Relaxed structures: F-43m AlAs(110) on Pnma SrSnO3(001)

2 cells of AlAs(110) on 1 of SrSnO3(001), with [001] along [100]; the film is strained by +0.9% and +0.8% in the plane and −0.4% along its normal. The learned potential PET-MAD placed the film on the substrate, for up to three pairs of terminations. DFT then relaxed up to 6 Å on each side of the interface, with the rest of the substrate held and the rest of the film rigid, and the same atoms of each slab alone.

The interface (18 Al, 18 As, 42 O, 14 Sn and 14 Sr atoms), relaxed in r2SCAN+rVV10:
106
Lattice="5.7189 0 0 0 8.081 0 0 0 50.4" pbc="T T F"
O 1.72 4.113 6.676
O 1.72 8.008 6.677
O 5.391 2.02 7.253
Sr 2.829 2.022 7.393
Sr 2.865 6.062 7.596
Sn 0.104 0.051 7.761
Sn 0.104 3.989 7.76
O 5.427 6.061 7.852
O 4.044 0.218 8.814
O 4.045 3.822 8.815
O 1.123 0.256 9.483
O 1.123 3.783 9.482
O 2.738 6.06 10.128
Sn 2.858 -0.001 10.522
Sn 2.857 4.04 10.522
Sr 5.521 2.021 10.576
Sr 0.133 6.061 10.573
O 2.976 2.02 10.91
O 4.475 4.323 11.78
O 4.475 7.799 11.78
O 1.615 4.323 12.155
O 1.615 7.799 12.155
O 0.071 2.02 13.017
Sn 0 0 13.397
Sr 2.712 2.02 13.426
Sn 0 4.04 13.397
Sr 3.007 6.061 13.368
O 5.648 6.061 13.778
O 4.103 0.282 14.639
O 4.103 3.758 14.639
O 1.244 0.282 15.014
O 1.244 3.758 15.014
O 2.789 6.061 15.876
Sr 5.571 2.02 16.227
Sn 2.859 0 16.256
Sn 2.859 4.04 16.256
Sr 0.148 6.061 16.285
O 2.93 2.02 16.637
O 4.475 4.323 17.498
O 4.475 7.799 17.498
O 1.615 4.323 17.873
O 1.615 7.799 17.873
O 0.071 2.02 18.735
Sn 0 0 19.115
Sr 2.712 2.02 19.145
Sn 0 4.04 19.115
Sr 3.007 6.061 19.086
O 5.648 6.061 19.496
O 4.103 0.282 20.357
O 4.103 3.758 20.357
O 1.267 0.209 20.758
O 1.267 3.831 20.758
O 2.836 6.061 21.685
Sr 5.577 2.021 21.846
Sn 2.904 0.008 22.016
Sn 2.904 4.032 22.016
Sr 0.114 6.061 21.956
O 2.869 2.02 22.323
O 4.672 4.102 23.034
O 4.672 8.021 23.034
O 1.976 4.224 23.879
O 1.976 7.897 23.879
O 0.18 2.021 24.361
O 5.651 6.061 24.555
Sn 0.13 4.045 24.673
Sn 0.13 8.079 24.674
Sr 3.077 2.019 24.925
Sr 3.162 6.06 25.199
O 4.413 0.086 26.092
O 4.413 3.947 26.091
As 1.086 2.009 27.491
As 0.996 6.049 27.528
Al 5.309 0.035 27.665
Al 5.309 3.985 27.665
Al 2.405 2.007 29.549
Al 2.388 6.047 29.54
As 3.813 4.027 29.584
As 3.813 8.067 29.584
As 0.975 2.007 31.556
Al 5.279 4.029 31.563
As 0.979 6.048 31.561
Al 5.279 8.066 31.563
Al 2.417 2.007 33.553
As 3.836 4.028 33.553
Al 2.417 6.047 33.553
As 3.836 8.068 33.553
As 0.976 2.007 35.548
Al 5.276 4.027 35.548
As 0.976 6.048 35.548
Al 5.276 8.068 35.548
Al 2.417 2.007 37.543
As 3.836 4.028 37.543
Al 2.417 6.047 37.543
As 3.836 8.068 37.543
Al 5.291 4.029 39.516
Al 5.291 8.07 39.516
As 1.004 2.009 39.554
As 1.004 6.05 39.554
As 3.825 4.025 41.512
As 3.825 8.065 41.512
Al 2.403 2.004 41.617
Al 2.403 6.045 41.617
Al 5.702 4.028 43.047
Al 5.702 8.068 43.047
As 1.134 2.004 43.72
As 1.134 6.045 43.72

The strained slab of F-43m AlAs(110) alone (18 Al and 18 As atoms), relaxed in r2SCAN+rVV10:
36
Lattice="5.7189 0 0 0 8.081 0 0 0 30.24" pbc="T T F"
As 1.179 2.008 6.936
As 1.179 6.049 6.937
Al 0.021 4.029 7.611
Al 0.021 8.069 7.611
Al 2.442 2.007 9.049
Al 2.442 6.048 9.049
As 3.866 4.028 9.145
As 3.866 8.068 9.146
As 1.044 2.005 11.11
Al 5.329 4.026 11.147
As 1.044 6.046 11.109
Al 5.329 8.066 11.147
Al 2.46 2.002 13.123
As 3.879 4.023 13.123
Al 2.46 6.043 13.123
As 3.879 8.063 13.123
As 1.02 2.003 15.118
Al 5.32 4.023 15.118
As 1.02 6.043 15.118
Al 5.32 8.063 15.118
Al 2.46 2.002 17.113
As 3.879 4.023 17.112
Al 2.46 6.043 17.113
As 3.879 8.063 17.112
As 1.047 2.005 19.123
Al 5.335 4.025 19.086
As 1.047 6.045 19.123
Al 5.335 8.065 19.086
As 3.868 4.02 21.081
As 3.868 8.06 21.081
Al 2.446 2 21.187
Al 2.446 6.04 21.187
Al 0.026 4.023 22.617
Al 0.026 8.063 22.617
As 1.177 2 23.29
As 1.177 6.04 23.29

The interface (18 Al, 18 As, 42 O, 14 Sn and 14 Sr atoms), relaxed in r2SCAN+rVV10:
106
Lattice="5.7189 0 0 0 8.081 0 0 0 50.4" pbc="T T F"
O 3.877 4.15 6.615
O 1.741 7.946 6.716
O 0.167 2.074 7.38
Sr 2.769 2.086 7.512
Sr 2.857 6.077 7.707
Sn 0.165 0.056 7.844
Sn 5.439 4.011 7.804
O 5.6 6.061 8.051
O 4.072 0.272 8.825
O 1.373 3.887 9.114
O 4.222 3.526 9.29
O 1.148 0.187 9.587
O 2.856 6.059 10.235
Sn 2.881 0.006 10.619
Sn 2.849 4.03 10.632
Sr 5.653 2.052 10.652
Sr 0.142 6.07 10.66
O 2.812 2.007 11.043
O 4.475 4.323 11.878
O 4.475 7.799 11.878
O 1.615 4.323 12.253
O 1.615 7.799 12.253
O 0.071 2.02 13.115
Sn 0 0 13.495
Sr 2.712 2.02 13.524
Sn 0 4.04 13.495
Sr 3.007 6.061 13.466
O 5.648 6.061 13.876
O 4.103 0.282 14.737
O 4.103 3.758 14.737
O 1.244 0.282 15.112
O 1.244 3.758 15.112
O 2.789 6.061 15.974
Sr 5.571 2.02 16.325
Sn 2.859 0 16.354
Sn 2.859 4.04 16.354
Sr 0.148 6.061 16.383
O 2.93 2.02 16.735
O 4.475 4.323 17.596
O 4.475 7.799 17.596
O 1.615 4.323 17.971
O 1.615 7.799 17.971
O 0.071 2.02 18.833
Sn 0 0 19.213
Sr 2.712 2.02 19.242
Sn 0 4.04 19.213
Sr 3.007 6.061 19.184
O 5.648 6.061 19.594
O 4.103 0.282 20.455
O 4.103 3.758 20.455
O 1.246 0.218 20.844
O 1.247 3.824 20.843
O 2.822 6.062 21.823
Sr 5.617 2.022 22.044
Sn 2.886 0.017 22.07
Sn 2.886 4.026 22.069
Sr 0.14 6.064 22.14
O 2.885 2.021 22.321
O 4.558 4.155 23.255
O 4.558 7.973 23.255
O 1.763 4.166 23.818
O 1.763 7.955 23.818
O 0.039 2.023 24.583
Sr 3.044 2.018 24.798
Sr 3.132 6.059 24.796
O 5.695 6.064 24.801
Sn 0.06 0.004 24.952
Sn 0.06 4.043 24.95
O 4.124 0.06 26.093
O 4.125 3.968 26.092
As 1.814 1.993 27.581
As 1.884 6.034 27.594
Al 3.323 4.003 27.673
Al 3.322 8.079 27.673
Al 0.494 1.994 29.622
As 4.809 4.014 29.619
Al 0.508 6.035 29.598
As 4.809 8.055 29.619
As 1.952 1.996 31.607
Al 3.365 4.02 31.607
As 1.942 6.037 31.604
Al 3.365 8.053 31.607
Al 0.506 1.996 33.6
As 4.806 4.016 33.599
Al 0.506 6.036 33.6
As 4.806 8.057 33.599
As 1.947 1.996 35.594
Al 3.366 4.016 35.594
As 1.947 6.037 35.594
Al 3.366 8.057 35.594
Al 0.506 1.996 37.589
As 4.806 4.016 37.589
Al 0.506 6.036 37.589
As 4.806 8.057 37.589
As 1.919 1.998 39.6
Al 3.351 4.018 39.563
As 1.919 6.039 39.6
Al 3.351 8.059 39.563
As 4.817 4.013 41.558
As 4.817 8.054 41.558
Al 0.52 1.993 41.663
Al 0.52 6.034 41.663
Al 2.94 4.017 43.093
Al 2.94 8.057 43.093
As 1.789 1.993 43.766
As 1.789 6.034 43.766
